Relaxed structures: Fm-3m NaI(110) on R-3m RbLaO2(10-14)

3 cells of NaI(110) on 3 of RbLaO2(10-14), with [1-1-2] along [20-2-1]; the film is strained by +1.0% and −0.4% in the plane and −0.2% along its normal. The learned potential PET-MAD placed the film on the substrate, for up to three pairs of terminations. DFT then relaxed up to 6 Å on each side of the interface, with the rest of the substrate held and the rest of the film rigid, and the same atoms of each slab alone.

The interface (24 I, 21 La, 24 Na, 42 O and 21 Rb atoms), relaxed in r2SCAN+rVV10:
132
Lattice="0 7.7844 0 -11.1671 0 0 0 0 50.4" pbc="T T F"
Rb -11.164 4.903 7.515
Rb -7.441 4.903 7.515
Rb -3.719 4.903 7.515
O -9.307 7.276 7.717
O -5.585 7.276 7.717
O -1.862 7.276 7.717
La -7.446 0.943 7.833
La -3.724 0.943 7.833
La -0.002 0.943 7.833
O -9.306 2.611 8.015
O -5.584 2.611 8.015
O -1.861 2.611 8.015
O -11.164 1.218 10.157
O -7.442 1.218 10.157
O -3.72 1.218 10.157
La -9.309 2.841 10.384
La -5.586 2.841 10.384
La -1.864 2.841 10.384
Rb -9.303 6.656 10.451
Rb -5.58 6.656 10.451
Rb -1.858 6.656 10.451
O -7.444 4.396 10.662
O -3.722 4.396 10.662
O 0 4.396 10.662
O -9.306 2.97 12.875
O -5.583 2.97 12.875
O -1.861 2.97 12.875
Rb -7.445 0.664 13.113
Rb -3.722 0.664 13.113
Rb 0 0.664 13.113
La -7.445 4.557 13.113
La -3.722 4.557 13.113
La 0 4.557 13.113
O -9.306 6.144 13.351
O -5.583 6.144 13.351
O -1.861 6.144 13.351
O -7.445 4.75 15.562
O -3.722 4.75 15.562
O 0 4.75 15.562
Rb -9.306 2.445 15.8
Rb -5.583 2.445 15.8
Rb -1.861 2.445 15.8
La -9.306 6.337 15.8
La -5.583 6.337 15.8
La -1.861 6.337 15.8
O -7.445 0.139 16.038
O -3.722 0.139 16.038
O 0 0.139 16.038
O -9.306 6.53 18.25
O -5.583 6.53 18.25
O -1.861 6.53 18.25
La -7.445 0.332 18.488
La -3.722 0.332 18.488
La 0 0.332 18.488
Rb -7.445 4.224 18.488
Rb -3.722 4.224 18.488
Rb 0 4.224 18.488
O -9.306 1.919 18.726
O -5.583 1.919 18.726
O -1.861 1.919 18.726
O -7.449 0.505 20.95
O -3.712 0.502 20.941
O -0.006 0.526 20.943
Rb -9.299 6.001 21.112
La -9.3 2.077 21.206
La -5.592 2.083 21.194
La -1.856 2.077 21.2
Rb -5.591 6.024 21.238
Rb -1.868 5.984 21.16
O -7.435 3.705 21.448
O 0 3.701 21.45
O -3.737 3.707 21.507
O -5.619 2.288 23.528
O -9.316 2.297 23.609
O -1.819 2.291 23.588
La -3.713 3.799 23.845
La -7.471 3.922 23.818
La -11.147 3.978 23.771
O -9.269 5.407 23.774
O -1.92 5.31 23.916
Rb -3.651 7.68 23.94
Rb -0.032 7.783 23.961
Rb -7.455 0.069 24.065
O -5.558 5.352 24.374
Na -5.614 5.689 26.602
I -3.755 1.319 27.131
I -0.04 6.212 27.234
I -7.71 3.4 27.251
Na -1.885 3.751 27.427
Na -9.468 0.942 27.596
I -3.907 5.004 29.331
Na -2.038 7.558 29.319
Na -5.68 2.283 29.385
Na -9.384 4.911 29.444
I -7.428 7.387 29.353
I -0.141 2.338 29.542
Na -9.363 0.965 31.695
I -3.833 1.027 31.686
I -7.541 3.58 31.692
Na -2.025 3.651 31.711
Na -5.686 6.197 31.702
I -0.125 6.216 31.673
Na -5.694 2.309 33.945
I -0.11 2.309 33.945
Na -9.416 4.903 33.945
I -3.833 4.903 33.945
I -7.555 7.498 33.945
Na -1.971 7.498 33.945
Na -9.416 1.011 36.197
I -3.833 1.011 36.197
I -7.555 3.606 36.197
Na -1.971 3.606 36.197
Na -5.694 6.201 36.197
I -0.11 6.201 36.197
Na -5.694 2.309 38.448
I -0.11 2.309 38.448
Na -9.416 4.903 38.448
I -3.833 4.903 38.448
I -7.555 7.498 38.448
Na -1.971 7.498 38.448
I -3.831 1.018 40.662
I -7.553 3.612 40.662
I -0.109 6.207 40.662
Na -9.409 1.017 40.794
Na -1.965 3.611 40.794
Na -5.687 6.206 40.794
Na -5.695 2.317 42.714
Na -9.417 4.912 42.714
Na -1.972 7.506 42.714
I -0.108 2.313 42.976
I -3.83 4.908 42.976
I -7.552 7.503 42.976

The strained slab of Fm-3m NaI(110) alone (24 I and 24 Na atoms), relaxed in r2SCAN+rVV10:
48
Lattice="0 7.7844 0 -11.1671 0 0 0 0 28.8" pbc="T T F"
I -3.844 1.001 6.502
I -7.566 3.596 6.502
I -0.122 6.191 6.502
Na -9.433 1.003 6.785
Na -1.988 3.598 6.785
Na -5.71 6.192 6.785
Na -5.704 2.297 8.675
Na -9.426 4.892 8.675
Na -1.981 7.487 8.675
I -0.123 2.301 8.837
I -3.845 4.896 8.837
I -7.568 7.49 8.837
I -3.845 0.997 11.018
I -7.568 3.592 11.018
I -0.123 6.187 11.018
Na -9.431 0.996 11.071
Na -1.986 3.591 11.071
Na -5.709 6.186 11.071
Na -5.707 2.292 13.268
I -0.123 2.292 13.268
Na -9.429 4.887 13.268
I -3.846 4.887 13.268
I -7.568 7.481 13.268
Na -1.984 7.481 13.268
Na -9.429 0.994 15.519
I -3.846 0.994 15.519
I -7.568 3.589 15.519
Na -1.984 3.589 15.519
Na -5.707 6.184 15.519
I -0.123 6.184 15.519
Na -5.707 2.292 17.771
I -0.123 2.292 17.771
Na -9.429 4.887 17.771
I -3.846 4.887 17.771
I -7.568 7.481 17.771
Na -1.984 7.481 17.771
I -3.844 1.001 19.984
I -7.566 3.596 19.984
I -0.122 6.191 19.984
Na -9.422 1 20.117
Na -1.978 3.595 20.117
Na -5.7 6.19 20.117
Na -5.708 2.3 22.036
Na -9.43 4.895 22.036
Na -1.986 7.49 22.036
I -0.121 2.296 22.298
I -3.843 4.891 22.298
I -7.565 7.486 22.298
